Relaxed point defects in ZnAlSbTe (Pmn21)

Each is one defect in a periodic cell, named by the atoms that it adds and removes. Nearby atoms may have rearranged, and its site needn't be the most stable one. Unless it was free, the lattice is the bulk crystal's, which may come from another functional.

One interstitial Sb atom (Al12Sb13Te12Zn12, charge +3), relaxed in r2SCAN:
49
Lattice="0 8.6945 -6.1414 0 8.6945 6.1414 13.0477 0 0" pbc="T T T"
Te 6.448 9.773 -4.567
Te 10.936 9.756 -4.586
Te 2.18 9.736 -4.543
Zn 6.458 7.528 -3.06
Zn 10.931 7.529 -3.067
Al 2.176 11.986 -3.132
Zn 2.173 7.549 -2.999
Al 11.051 11.975 -2.951
Al 6.338 12.003 -2.922
Sb 0.037 3.218 -1.572
Sb 4.307 3.221 -1.578
Sb 8.695 3.323 -1.633
Te 8.696 7.817 -1.621
Te 13.036 7.647 -1.47
Te 4.353 7.654 -1.469
Sb 0.119 11.936 -1.456
Sb 8.703 11.974 -1.505
Sb 4.218 11.945 -1.438
Al 8.712 5.673 -0.192
Zn 8.697 1.048 -0.12
Al 0.062 5.381 -0.079
Al 4.282 5.382 -0.084
Zn 0.082 1.146 -0.03
Zn 4.272 1.159 -0.027
Al 0.026 14.142 0.015
Al 4.307 14.156 0.024
Al 8.694 14.173 0.038
Zn 0.031 9.817 0.056
Zn 4.326 9.82 0.067
Zn 8.7 9.863 0.072
Sb 8.669 3.392 1.496
Sb 2.17 5.482 1.532
Sb 6.479 5.528 1.494
Sb 10.919 5.511 1.506
Sb 6.503 14.17 1.508
Sb 10.882 14.162 1.509
Te 2.174 9.734 1.602
Te 6.528 9.774 1.571
Te 10.877 9.78 1.566
Sb 2.164 14.203 1.556
Al 2.17 11.993 3.007
Al 6.444 12.004 3.042
Al 10.951 11.999 3.046
Zn 2.178 7.55 3.103
Zn 6.514 7.615 3.122
Zn 10.898 7.614 3.108
Te 0.003 7.63 4.638
Te 4.354 7.638 4.64
Te 8.708 7.606 4.591

One interstitial Sb atom (Al12Sb13Te12Zn12, charge -1), loosely relaxed in r2SCAN:
49
Lattice="0 8.6945 -6.1414 0 8.6945 6.1414 13.0477 0 0" pbc="T T T"
Te 2.107 9.723 -4.567
Te 6.453 9.723 -4.561
Te 10.809 9.719 -4.568
Al 2.151 12.023 -3.197
Al 6.457 12.019 -3.19
Al 10.821 12.002 -3.174
Zn 2.145 7.454 -3.142
Zn 6.468 7.45 -3.148
Zn 10.835 7.455 -3.137
Sb 4.311 11.938 -1.655
Sb 8.623 11.973 -1.689
Sb 13.034 11.986 -1.707
Te 8.631 7.542 -1.612
Te 4.321 7.609 -1.587
Te 13.034 7.556 -1.607
Sb 4.254 3.221 -1.505
Sb 12.966 3.284 -1.473
Sb 8.601 3.317 -1.412
Zn 0.38 9.837 -0.369
Zn 8.659 9.81 -0.319
Zn 4.485 9.845 -0.148
Zn 4.28 1.144 0.047
Zn 8.619 1.146 0.027
Zn 12.984 1.143 0.014
Al 4.302 5.438 -0.049
Al 13.011 5.448 0.04
Al 4.284 14.027 -0.028
Al 12.985 14.028 0
Al 8.597 5.473 0.074
Al 8.601 13.966 0.067
Sb 2.162 5.542 1.498
Sb 10.815 5.538 1.527
Sb 6.415 5.56 1.539
Te 2.494 9.739 1.522
Sb 2.122 14.04 1.494
Sb 6.419 14.008 1.533
Sb 10.812 14.01 1.523
Te 6.415 9.729 1.603
Te 12.372 9.806 1.912
Sb 9.621 9.7 2.002
Zn 2.099 7.583 3.109
Al 2.09 11.903 3.076
Al 6.443 11.911 3.149
Al 10.753 11.876 3.11
Zn 6.415 7.561 3.195
Zn 10.677 7.552 3.168
Te 4.246 7.61 4.726
Te 12.963 7.574 4.71
Te 8.536 7.512 4.839

One interstitial Sb atom (Al12Sb13Te12Zn12, charge -3), relaxed in r2SCAN:
49
Lattice="0 8.6945 -6.1414 0 8.6945 6.1414 13.0477 0 0" pbc="T T T"
Te 6.413 9.83 -4.731
Te 10.826 9.61 -4.621
Te 2.11 9.666 -4.619
Zn 6.285 7.497 -3.447
Al 2.164 11.941 -3.217
Al 6.555 12.036 -3.212
Zn 2.08 7.393 -3.101
Zn 10.7 7.469 -3.092
Al 10.92 11.585 -2.896
Te 8.343 7.656 -1.92
Sb 4.082 3.259 -1.732
Sb 4.365 11.872 -1.714
Te 4.319 7.59 -1.631
Te 12.989 7.552 -1.553
Sb 0.12 11.845 -1.561
Sb 8.637 11.854 -1.558
Sb 8.649 3.499 -1.437
Sb 13.016 3.558 -1.221
Zn 4.232 1.267 -0.097
Zn 8.665 1.285 -0.055
Al 4.328 5.374 -0.115
Zn 0.345 9.733 -0.124
Zn 8.6 9.738 -0.08
Zn 4.593 9.806 -0.122
Al 4.236 13.957 -0.091
Al 12.994 14.08 -0.086
Zn 12.978 1.238 -0.035
Al 8.627 14.046 -0.041
Al 8.903 5.909 0.166
Al 12.909 5.633 0.362
Sb 10.342 8.16 0.837
Sb 6.533 5.515 1.408
Sb 6.399 13.988 1.388
Sb 10.814 14.135 1.448
Sb 2.234 5.513 1.544
Te 2.534 9.588 1.458
Sb 2.086 14.014 1.458
Te 6.556 9.772 1.646
Sb 10.829 5.011 1.855
Te 12.34 10.418 2.145
Al 1.641 11.772 2.878
Zn 2.208 7.539 3.139
Zn 6.445 7.513 3.073
Zn 10.714 7.264 3.198
Al 6.449 11.995 3.151
Al 10.886 12.223 3.27
Te 12.994 7.633 4.621
Te 4.323 7.594 4.725
Te 8.575 7.626 4.728

One interstitial Sb atom (Al12Sb13Te12Zn12, charge +2, atomic moments summing to 0.5 μB), relaxed in r2SCAN:
49
Lattice="0 8.6945 -6.1414 0 8.6945 6.1414 13.0477 0 0" pbc="T T T"
Te 11.083 9.6 -4.559
Te 6.483 9.796 -4.57
Te 2.224 9.751 -4.536
Zn 6.489 7.567 -3.051
Al 2.187 11.993 -3.102
Zn 10.964 7.444 -3.026
Zn 2.163 7.559 -3.02
Al 11.023 11.89 -3.018
Al 6.37 12.104 -3.029
Sb 0.026 3.189 -1.558
Sb 4.306 3.272 -1.555
Sb 8.693 3.332 -1.616
Te 8.718 7.788 -1.603
Te 4.338 7.699 -1.501
Sb 0.087 11.916 -1.484
Sb 4.273 11.967 -1.471
Sb 8.689 11.981 -1.536
Te 0.011 7.614 -1.441
Zn 8.832 1.018 -0.056
Al 0.02 5.353 -0.054
Al 4.242 5.463 -0.073
Al 8.572 5.665 -0.098
Zn 0.137 1.1 -0.022
Zn 4.316 1.194 -0.009
Zn 8.687 9.875 0.038
Al 0.018 14.113 0.001
Al 4.316 14.156 0.022
Al 8.695 14.16 0.02
Zn 0.021 9.816 0.058
Zn 4.331 9.859 0.051
Sb 8.766 3.337 1.438
Sb 2.133 5.47 1.529
Sb 10.881 5.508 1.499
Sb 6.365 5.634 1.507
Sb 10.882 14.118 1.506
Sb 2.159 14.196 1.546
Sb 6.513 14.198 1.517
Te 2.179 9.748 1.599
Te 6.521 9.824 1.573
Te 10.86 9.753 1.564
Al 2.167 11.999 3.025
Al 10.936 11.968 3.05
Zn 2.171 7.544 3.081
Zn 10.872 7.589 3.119
Zn 6.436 7.672 3.12
Al 6.443 12.035 3.057
Te 0.003 7.603 4.621
Te 8.672 7.615 4.588
Te 4.309 7.671 4.671

One interstitial Sb atom (Al12Sb13Te12Zn12, charge -2, atomic moments summing to 0.4 μB), loosely relaxed in r2SCAN:
49
Lattice="0 8.6945 -6.1414 0 8.6945 6.1414 13.0477 0 0" pbc="T T T"
Te 2.124 9.68 -4.608
Te 6.452 9.717 -4.626
Te 10.795 9.654 -4.607
Zn 2.215 7.374 -3.21
Zn 6.461 7.417 -3.23
Al 6.482 11.967 -3.18
Zn 10.797 7.511 -3.07
Al 10.835 11.816 -3.1
Al 2.105 11.928 -3.145
Sb 4.148 3.18 -1.68
Te 0.074 7.503 -1.698
Sb 4.318 11.832 -1.668
Sb 8.59 3.212 -1.551
Te 4.344 7.528 -1.619
Te 8.548 7.555 -1.623
Sb 8.621 11.897 -1.631
Sb 13.008 11.864 -1.59
Sb 0.048 3.556 -1.142
Zn 0.061 9.69 -0.151
Al 4.254 5.335 -0.104
Zn 4.475 9.74 -0.111
Al 4.265 13.966 -0.1
Al 8.62 14.04 -0.062
Al 12.963 14.07 -0.067
Zn 8.63 1.114 -0.012
Zn 4.286 1.177 -0.032
Zn 12.971 1.211 -0.009
Al 8.649 5.399 -0.03
Zn 8.638 9.884 -0.016
Al 13.011 5.703 0.284
Sb 10.718 8.764 0.864
Sb 6.435 5.433 1.43
Te 2.365 9.569 1.394
Sb 2.108 13.989 1.417
Sb 6.425 14.014 1.409
Sb 10.774 14.194 1.458
Sb 10.745 5.295 1.611
Sb 2.224 5.506 1.621
Te 6.516 9.705 1.565
Te 12.324 10.6 2.351
Zn 6.449 7.479 3.041
Al 1.815 11.81 2.958
Al 6.411 11.926 3.046
Zn 10.735 7.438 3.085
Zn 2.19 7.582 3.155
Al 10.905 12.408 3.411
Te 8.592 7.591 4.642
Te 12.975 7.635 4.626
Te 4.344 7.587 4.693

One interstitial Al atom (Al13Sb12Te12Zn12, charge +3), relaxed in r2SCAN:
49
Lattice="0 8.6945 -6.1414 0 8.6945 6.1414 13.0477 0 0" pbc="T T T"
Te 2.172 9.714 -4.603
Te 6.502 9.684 -4.601
Te 10.891 9.692 -4.602
Zn 2.176 7.518 -3.098
Zn 6.505 7.486 -3.067
Zn 10.894 7.495 -3.073
Al 2.172 11.93 -3.141
Al 6.444 11.877 -3.118
Al 10.95 11.885 -3.118
Sb 0.002 3.201 -1.578
Sb 4.341 3.2 -1.582
Sb 8.698 3.198 -1.638
Sb 0.03 11.91 -1.572
Sb 4.315 11.909 -1.575
Sb 8.695 11.888 -1.586
Te 0.004 7.638 -1.531
Te 4.346 7.636 -1.529
Te 8.701 7.627 -1.547
Al 0.141 5.407 -0.144
Al 4.192 5.404 -0.147
Al 8.699 5.375 -0.137
Al 0.028 14.087 -0.059
Al 4.325 14.083 -0.058
Zn 0.021 1.128 -0.014
Zn 4.323 1.128 -0.015
Zn 0.038 9.826 -0.016
Zn 4.306 9.826 -0.019
Zn 8.696 1.347 0.146
Zn 8.7 9.655 0.127
Al 8.699 14.072 0.076
Sb 6.49 5.404 1.448
Sb 10.9 5.412 1.453
Sb 2.168 5.462 1.545
Te 6.494 9.747 1.531
Te 10.903 9.749 1.536
Sb 2.175 14.146 1.484
Sb 6.481 14.129 1.485
Sb 10.919 14.135 1.483
Te 2.174 9.748 1.557
Al 8.684 5.443 3.029
Zn 6.431 7.573 3.043
Zn 10.966 7.574 3.046
Al 2.17 11.983 3.015
Al 6.496 11.975 3.028
Al 10.901 11.981 3.026
Zn 2.175 7.573 3.059
Te 0.017 7.618 4.616
Te 4.334 7.615 4.617
Te 8.7 7.622 4.629

Te in place of one Al atom (Al11Sb12Te13Zn12, charge +1), relaxed in r2SCAN:
48
Lattice="0 8.6945 -6.1414 0 8.6945 6.1414 13.0477 0 0" pbc="T T T"
Te 2.163 9.744 -4.574
Te 6.527 9.734 -4.563
Te 10.883 9.748 -4.571
Al 6.519 12.003 -3.156
Zn 6.525 7.525 -3.069
Al 2.208 11.994 -3.117
Al 10.834 11.998 -3.113
Zn 2.175 7.57 -3.044
Zn 10.87 7.571 -3.044
Sb 13.045 11.714 -1.618
Sb 4.373 11.932 -1.602
Sb 8.666 11.93 -1.605
Sb 4.38 3.208 -1.536
Sb 8.678 3.211 -1.542
Sb 0.003 3.3 -1.547
Te 4.355 7.625 -1.518
Te 8.692 7.617 -1.515
Te 13.046 7.634 -1.516
Al 4.391 14.091 -0.079
Al 8.658 14.09 -0.085
Zn 4.366 1.132 0.033
Zn 8.687 1.137 0.03
Zn 13.046 1.247 0.028
Al -0.001 5.443 -0.012
Al 4.34 5.4 -0.033
Al 8.705 5.395 -0.029
Zn 4.406 9.858 -0.046
Zn 8.635 9.856 -0.05
Te 0.013 14.125 -0.02
Zn 0 9.755 0.102
Sb 2.172 5.472 1.504
Sb 6.52 5.48 1.474
Sb 10.873 5.472 1.503
Te 2.246 9.753 1.5
Te 10.798 9.763 1.494
Sb 6.526 14.142 1.507
Te 6.522 9.736 1.56
Sb 2.363 14.063 1.676
Sb 10.696 14.077 1.658
Zn 2.216 7.57 3.034
Zn 10.813 7.577 3.02
Al 6.526 11.96 3.036
Zn 6.524 7.527 3.076
Al 2.194 11.853 3.124
Al 10.862 11.865 3.115
Te 13.031 8.091 4.302
Te 4.345 7.636 4.637
Te 8.698 7.639 4.635

Te in place of one Al atom (Al11Sb12Te13Zn12, charge +2, atomic moments summing to 0.6 μB), relaxed in r2SCAN:
48
Lattice="0 8.6945 -6.1414 0 8.6945 6.1414 13.0477 0 0" pbc="T T T"
Te 6.525 9.744 -4.579
Te 2.174 9.76 -4.575
Te 10.876 9.758 -4.568
Al 6.52 11.995 -3.153
Zn 6.523 7.542 -3.076
Al 2.233 12.007 -3.12
Al 10.809 12.008 -3.118
Zn 2.173 7.601 -3.036
Zn 10.874 7.595 -3.034
Sb 4.373 3.233 -1.555
Sb 8.676 3.232 -1.554
Sb -0.001 3.278 -1.57
Sb 13.045 11.704 -1.635
Sb 4.377 11.91 -1.589
Sb 8.664 11.911 -1.59
Te 0 7.623 -1.52
Te 4.357 7.618 -1.526
Te 8.69 7.617 -1.525
Al 4.419 14.097 -0.116
Al 8.63 14.097 -0.117
Zn 4.37 1.155 0.017
Zn 8.685 1.154 0.021
Al -0.001 5.422 -0.005
Al 4.348 5.408 -0.029
Al 8.696 5.407 -0.027
Zn 4.396 9.831 -0.034
Zn 8.643 9.832 -0.035
Te 0.006 14.074 -0.012
Zn 13.046 1.25 0.067
Zn 13.045 9.746 0.105
Sb 2.173 5.475 1.5
Sb 6.521 5.477 1.483
Sb 10.872 5.474 1.5
Te 2.224 9.746 1.518
Te 10.819 9.746 1.516
Sb 6.524 14.146 1.521
Te 6.52 9.734 1.555
Sb 2.373 14.105 1.643
Sb 10.68 14.103 1.638
Zn 2.236 7.557 3.042
Zn 10.81 7.559 3.04
Al 6.525 11.954 3.029
Zn 6.524 7.533 3.066
Al 2.19 11.871 3.101
Al 10.857 11.87 3.1
Te 13.045 7.999 4.413
Te 4.354 7.655 4.634
Te 8.694 7.655 4.633

Sb in place of one Zn atom (Al12Sb13Te12Zn11, charge +3), relaxed in r2SCAN:
48
Lattice="0 8.6945 -6.1414 0 8.6945 6.1414 13.0477 0 0" pbc="T T T"
Te 6.521 9.74 -4.553
Te 2.278 9.76 -4.497
Te 10.756 9.752 -4.486
Zn 6.523 7.515 -3.08
Al 6.52 12.001 -3.136
Zn 2.178 7.44 -2.987
Zn 10.864 7.439 -2.986
Al 2.181 12.08 -3.042
Al 10.858 12.076 -3.045
Sb 0.005 3.45 -1.719
Sb 4.384 3.246 -1.554
Sb 8.67 3.246 -1.554
Sb 4.376 11.9 -1.573
Sb 8.665 11.901 -1.573
Sb 13.043 11.924 -1.568
Te 4.362 7.65 -1.521
Te 8.679 7.65 -1.515
Te 13.046 7.658 -1.503
Zn 4.448 1.143 -0.066
Zn 8.597 1.143 -0.065
Sb 13.041 1.149 -0.021
Al 4.378 5.43 -0.049
Al 8.67 5.427 -0.047
Zn 4.378 9.833 0.008
Zn 8.663 9.837 0.011
Zn 13.046 9.857 0.032
Al 4.367 14.072 -0.041
Al 8.668 14.074 -0.045
Al 0 5.507 0.067
Al 13.043 14.019 0.059
Sb 2.208 5.476 1.493
Sb 6.523 5.478 1.492
Sb 10.84 5.476 1.493
Te 2.182 9.743 1.541
Te 10.862 9.746 1.541
Sb 2.191 14.146 1.509
Sb 6.518 14.141 1.496
Sb 10.841 14.151 1.502
Te 6.519 9.735 1.571
Zn 2.303 7.568 3.033
Zn 10.743 7.57 3.031
Al 2.299 11.942 2.995
Al 10.759 11.949 2.996
Al 6.527 11.97 3.015
Zn 6.523 7.537 3.066
Te -0.001 7.498 4.524
Te 4.367 7.619 4.648
Te 8.679 7.618 4.647

Zn in place of one Te atom (Al12Sb12Te11Zn13, charge +4), loosely relaxed in r2SCAN:
48
Lattice="0 8.6945 -6.1414 0 8.6945 6.1414 13.0477 0 0" pbc="T T T"
Te 2.216 9.792 -4.537
Te 6.523 9.792 -4.537
Te 10.842 9.76 -4.54
Al 6.524 12.017 -3.105
Zn 2.199 7.615 -2.992
Zn 6.524 7.604 -3.029
Zn 10.846 7.586 -2.98
Al 10.752 11.945 -3.031
Al 2.306 11.97 -3.016
Sb 0.003 3.298 -1.59
Sb 4.384 3.266 -1.546
Sb 8.654 3.251 -1.546
Te 0.002 7.708 -1.505
Te 4.354 7.716 -1.469
Te 8.691 7.708 -1.465
Sb 0.003 11.873 -1.508
Sb 4.424 11.986 -1.493
Sb 8.634 11.975 -1.503
Al 8.513 5.447 -0.122
Al 0.001 5.488 -0.109
Al 4.504 5.458 -0.114
Zn 4.396 9.899 0.045
Zn 8.648 9.893 0.044
Al 8.654 14.141 -0.006
Al 4.402 14.155 -0.007
Zn 4.391 1.244 0.055
Zn 8.66 1.229 0.059
Zn -0.001 9.686 0.18
Zn 0.004 1.654 0.363
Al 0.003 13.759 0.367
Sb 2.245 5.49 1.483
Sb 10.79 5.459 1.455
Sb 2.254 14.267 1.547
Sb 6.514 5.548 1.598
Te 6.524 9.795 1.61
Te 2.194 9.889 1.585
Te 10.851 9.871 1.585
Sb 6.526 14.234 1.553
Sb 10.799 14.241 1.555
Zn 13.033 4.971 2.71
Zn 10.393 7.635 2.806
Zn 2.666 7.666 2.823
Al 6.518 12.041 3.026
Zn 6.535 7.641 3.144
Al 2.223 12.095 3.107
Al 10.823 12.073 3.116
Te 4.387 7.718 4.722
Te 8.684 7.703 4.72

Zn in place of one Te atom (Al12Sb12Te11Zn13, charge -2), relaxed in r2SCAN:
48
Lattice="0 8.6945 -6.1414 0 8.6945 6.1414 13.0477 0 0" pbc="T T T"
Te 10.925 9.747 -4.678
Te 2.091 9.751 -4.692
Te 6.514 9.769 -4.556
Zn 2.143 7.53 -3.167
Zn 10.906 7.52 -3.168
Al 2.154 11.941 -3.165
Al 10.899 11.941 -3.158
Zn 6.523 7.522 -3.055
Al 6.529 11.99 -3.066
Sb 4.305 3.249 -1.585
Sb 8.731 3.252 -1.558
Sb 13.043 3.414 -1.603
Sb 0.003 11.77 -1.601
Sb 4.324 11.927 -1.582
Sb 8.73 11.931 -1.574
Te 4.313 7.634 -1.524
Te 8.74 7.626 -1.523
Te 13.046 7.646 -1.519
Zn 13.001 1.082 -0.513
Al 13.009 14.141 -0.444
Zn 4.32 1.171 0.017
Zn 8.701 1.163 0.029
Al 4.3 5.404 -0.013
Al 8.77 5.414 0.014
Al 0.005 5.482 0.042
Zn 4.281 9.862 0.027
Zn 8.785 9.852 0.022
Al 4.334 14.096 -0.014
Al 8.687 14.093 0.002
Zn 0 9.794 0.088
Sb 10.947 14.139 1.381
Sb 2.068 14.166 1.358
Sb 6.53 5.439 1.468
Te 6.536 9.767 1.539
Sb 6.505 14.114 1.531
Sb 2.18 5.55 1.597
Sb 10.898 5.562 1.627
Te 2.176 9.697 1.659
Te 10.886 9.677 1.681
Zn 6.531 7.53 3.007
Al 2.144 12.04 2.966
Al 10.885 12.022 2.987
Al 6.524 11.969 3.093
Zn 2.15 7.487 3.519
Zn 10.957 7.484 3.609
Zn 0.066 7.627 4.633
Te 4.497 7.636 4.682
Te 8.569 7.632 4.69

Zn in place of one Te atom (Al12Sb12Te11Zn13, charge -4), loosely relaxed in r2SCAN:
48
Lattice="0 8.6945 -6.1414 0 8.6945 6.1414 13.0477 0 0" pbc="T T T"
Te 6.521 9.747 -4.544
Te 2.207 9.786 -4.519
Te 10.854 9.802 -4.526
Zn 2.167 7.506 -3.109
Zn 10.885 7.521 -3.114
Al 2.16 12.033 -3.104
Al 6.53 12.028 -3.109
Al 10.901 12.044 -3.106
Zn 6.525 7.516 -3.028
Sb 4.35 3.18 -1.596
Sb 8.682 3.186 -1.597
Sb 4.361 12.006 -1.579
Sb 8.7 12.018 -1.578
Sb 13.035 3.125 -1.537
Te 4.343 7.624 -1.494
Te 8.71 7.635 -1.497
Te 0.001 7.661 -1.511
Sb 0.007 12.012 -1.54
Al 0.012 14.426 -0.254
Al 13.041 5.349 -0.126
Al 8.722 5.357 -0.051
Zn 0.011 0.868 -0.045
Zn 4.333 1.098 0.006
Zn 8.717 1.118 0.02
Al 4.321 5.348 -0.047
Zn 4.308 9.912 -0.017
Zn 8.736 9.921 -0.02
Zn 13.044 9.913 -0.03
Al 4.316 14.146 0.023
Al 8.74 14.166 0.016
Sb 2.163 5.48 1.452
Sb 6.523 5.478 1.465
Sb 10.876 5.498 1.455
Te 2.189 9.716 1.53
Te 6.524 9.706 1.534
Te 10.852 9.732 1.529
Sb 2.109 14.098 1.5
Sb 6.53 14.148 1.515
Sb 10.947 14.115 1.494
Al 2.136 11.933 3.026
Al 6.518 11.933 3.013
Al 10.892 11.949 3.022
Zn 1.791 7.449 3.247
Zn 6.525 7.494 3.193
Zn 11.253 7.469 3.246
Te 4.302 7.609 4.607
Te 8.746 7.641 4.611
Zn 13.045 7.757 4.682

Zn in place of one Te atom (Al12Sb12Te11Zn13, charge +3, atomic moments summing to 0.4 μB), relaxed in r2SCAN:
48
Lattice="0 8.6945 -6.1414 0 8.6945 6.1414 13.0477 0 0" pbc="T T T"
Te 2.206 9.732 -4.568
Te 10.84 9.733 -4.564
Te 6.525 9.777 -4.563
Al 6.517 11.998 -3.101
Zn 2.186 7.527 -3.037
Zn 10.867 7.529 -3.03
Zn 6.525 7.582 -3.033
Al 2.231 11.912 -3.044
Al 10.802 11.913 -3.039
Sb 0.003 3.293 -1.614
Sb 13.041 11.813 -1.575
Sb 4.355 3.31 -1.531
Sb 8.706 3.314 -1.533
Te 0.005 7.683 -1.515
Te 4.34 7.683 -1.481
Te 8.712 7.682 -1.479
Sb 4.381 11.956 -1.532
Sb 8.651 11.958 -1.531
Al 0.004 5.464 -0.09
Zn 4.374 1.242 0.025
Zn 8.676 1.246 0.024
Al 4.422 5.484 -0.012
Al 8.625 5.484 -0.014
Zn 4.388 9.879 0.029
Zn 8.659 9.879 0.025
Al 13.044 13.97 0.017
Al 4.383 14.12 -0.015
Al 8.664 14.125 -0.018
Zn 0.002 9.754 0.122
Zn 13.046 1.616 0.319
Sb 2.129 5.411 1.532
Sb 10.924 5.404 1.529
Sb 2.185 14.204 1.466
Sb 6.524 14.214 1.535
Sb 10.858 14.21 1.467
Sb 6.525 5.525 1.586
Te 2.185 9.813 1.588
Te 6.528 9.805 1.62
Te 10.864 9.811 1.585
Zn 2.558 7.588 2.884
Zn 10.495 7.585 2.877
Zn 6.527 7.617 3.119
Al 2.21 12.056 3.062
Al 6.527 12.057 3.065
Al 10.849 12.055 3.054
Zn 13.032 5.861 3.492
Te 4.378 7.689 4.705
Te 8.68 7.693 4.7

Zn in place of one Te atom (Al12Sb12Te11Zn13, charge -1, atomic moments summing to 0.5 μB), loosely relaxed in r2SCAN:
48
Lattice="0 8.6945 -6.1414 0 8.6945 6.1414 13.0477 0 0" pbc="T T T"
Te 2.017 9.667 -4.752
Te 6.489 9.764 -4.557
Te 10.852 9.792 -4.61
Zn 2.174 7.526 -3.152
Al 2.152 11.848 -3.204
Zn 6.531 7.522 -3.062
Zn 10.918 7.53 -3.139
Al 6.511 11.988 -3.075
Al 10.908 12.014 -3.105
Sb 4.344 3.216 -1.563
Sb 13.026 3.362 -1.603
Sb 0.037 11.788 -1.595
Sb 4.309 11.88 -1.59
Sb 8.713 11.965 -1.581
Sb 8.762 3.313 -1.543
Te 0.022 7.626 -1.521
Te 4.332 7.627 -1.521
Te 8.743 7.646 -1.519
Zn 12.666 1.049 -0.502
Al 0.177 14.094 -0.322
Zn 4.29 1.138 0.035
Zn 8.662 1.22 0.038
Al 4.34 5.396 -0.032
Al -0.001 5.457 0.03
Zn 4.283 9.832 0.049
Zn 8.716 9.879 -0.01
Al 4.386 14.045 -0.016
Al 8.739 14.133 -0.024
Al 8.781 5.466 0.055
Zn 0.041 9.785 0.063
Sb 11.013 14.216 1.336
Sb 2.19 5.437 1.543
Sb 6.531 5.458 1.491
Sb 2.188 14.099 1.461
Sb 6.563 14.122 1.515
Te 6.529 9.768 1.565
Te 10.869 9.807 1.591
Sb 10.941 5.633 1.673
Te 2.158 9.625 1.692
Al 2.171 11.948 3.025
Al 10.893 12.113 2.966
Zn 6.509 7.538 3.05
Al 6.554 11.987 3.096
Zn 2.125 7.297 3.432
Zn 10.894 7.794 3.399
Zn 13.037 7.551 4.628
Te 4.427 7.598 4.692
Te 8.6 7.695 4.683

Zn in place of one Te atom (Al12Sb12Te11Zn13, charge -3, atomic moments summing to 0.5 μB), loosely relaxed in r2SCAN:
48
Lattice="0 8.6945 -6.1414 0 8.6945 6.1414 13.0477 0 0" pbc="T T T"
Te 2.156 9.729 -4.558
Te 6.518 9.755 -4.574
Te 10.807 9.839 -4.467
Zn 2.181 7.51 -3.076
Zn 6.528 7.534 -3.059
Zn 10.894 7.535 -3.091
Al 2.172 11.959 -3.124
Al 6.51 12.012 -3.104
Al 10.898 12.093 -3.06
Sb 4.364 3.17 -1.584
Sb 8.712 3.225 -1.597
Sb 4.344 11.952 -1.557
Sb 8.681 12.033 -1.572
Sb 13.016 3.101 -1.543
Te 4.363 7.624 -1.494
Te 8.701 7.635 -1.502
Te 0.012 7.653 -1.497
Sb 0.041 12.031 -1.541
Al 0.208 14.412 -0.207
Al 13.025 5.329 -0.125
Al 4.348 5.357 -0.056
Zn 8.672 9.915 -0.052
Zn 12.899 0.884 0.02
Zn 4.314 1.074 0.005
Zn 8.722 1.132 -0.006
Al 8.718 5.382 -0.027
Zn 0.038 9.926 -0.029
Zn 4.279 9.867 0.034
Al 4.362 14.117 0.015
Al 8.781 14.195 -0.004
Sb 2.162 5.387 1.416
Sb 11.019 14.19 1.44
Sb 6.517 5.478 1.488
Sb 10.888 5.533 1.477
Te 10.835 9.832 1.453
Sb 6.573 14.159 1.5
Te 2.15 9.636 1.604
Te 6.513 9.72 1.555
Sb 2.203 14.075 1.566
Zn 11.294 7.68 3.034
Al 6.536 11.958 3.02
Al 10.906 12.023 2.992
Al 2.142 11.88 3.056
Zn 1.662 7.211 3.245
Zn 6.516 7.509 3.197
Te 4.256 7.579 4.605
Te 8.786 7.663 4.575
Zn 12.936 7.764 4.716

Zn in place of one Sb atom (Al12Sb11Te12Zn13, charge +1), relaxed in r2SCAN:
48
Lattice="0 8.6945 -6.1414 0 8.6945 6.1414 13.0477 0 0" pbc="T T T"
Te 2.247 9.675 -4.69
Te 6.56 9.759 -4.585
Te 10.948 9.902 -4.463
Zn 2.195 7.468 -3.204
Al 2.184 11.822 -3.163
Zn 6.508 7.542 -3.081
Al 6.536 11.998 -3.138
Zn 10.818 7.653 -3.027
Al 10.81 12.174 -3.024
Zn 0.208 12.355 -1.86
Sb 0.005 3.245 -1.58
Sb 4.351 3.249 -1.599
Sb 8.699 3.242 -1.573
Te 0.026 7.626 -1.574
Te 4.316 7.608 -1.563
Sb 4.368 11.906 -1.62
Te 8.67 7.651 -1.486
Sb 8.67 11.991 -1.527
Zn 4.42 1.141 -0.066
Al 4.378 5.409 -0.051
Zn 4.392 9.829 -0.073
Al 4.284 14.067 -0.083
Al 12.747 14.107 -0.127
Zn 0.02 1.185 0.016
Al 0.073 5.401 -0.041
Al 8.716 5.401 -0.031
Zn 8.639 9.867 -0.028
Al 8.618 14.167 -0.005
Zn 8.746 1.204 0.05
Zn 0.03 9.31 0.388
Sb 2.021 14.066 1.333
Sb 2.223 5.406 1.505
Sb 6.555 5.481 1.487
Sb 10.938 5.558 1.492
Te 10.829 9.845 1.543
Sb 6.436 14.171 1.485
Te 2.258 9.738 1.585
Te 6.516 9.758 1.561
Sb 10.754 14.256 1.563
Al 2.161 12.013 3.018
Al 6.52 12.006 3.02
Zn 2.198 7.474 3.092
Zn 6.556 7.548 3.064
Zn 10.87 7.622 3.084
Al 10.875 12.071 3.064
Te 4.383 7.612 4.604
Te 13.033 7.685 4.62
Te 8.717 7.69 4.652
